Relaxed crystal structures

BiRu2O7 (I212121), relaxed in r2SCAN:
{"group": "I2_12_12_1", "cell": {"a": 7.161, "b": 7.246, "c": 10.181}, "sites": [["Bi", "4b", 0.25, 0.199, 0], ["Ru", "4a", 0.9912, 0, 0.25], ["Ru", "4b", 0.25, 0.7401, 0], ["O", "4c", 0, 0.25, 0.1755], ["O", "4c", 0, 0.25, 0.5532], ["O", "4c", 0, 0.25, 0.8996], ["O", "8d", 0.1907, 0.4376, 0.3728], ["O", "8d", 0.1929, 0.0477, 0.3785]]}
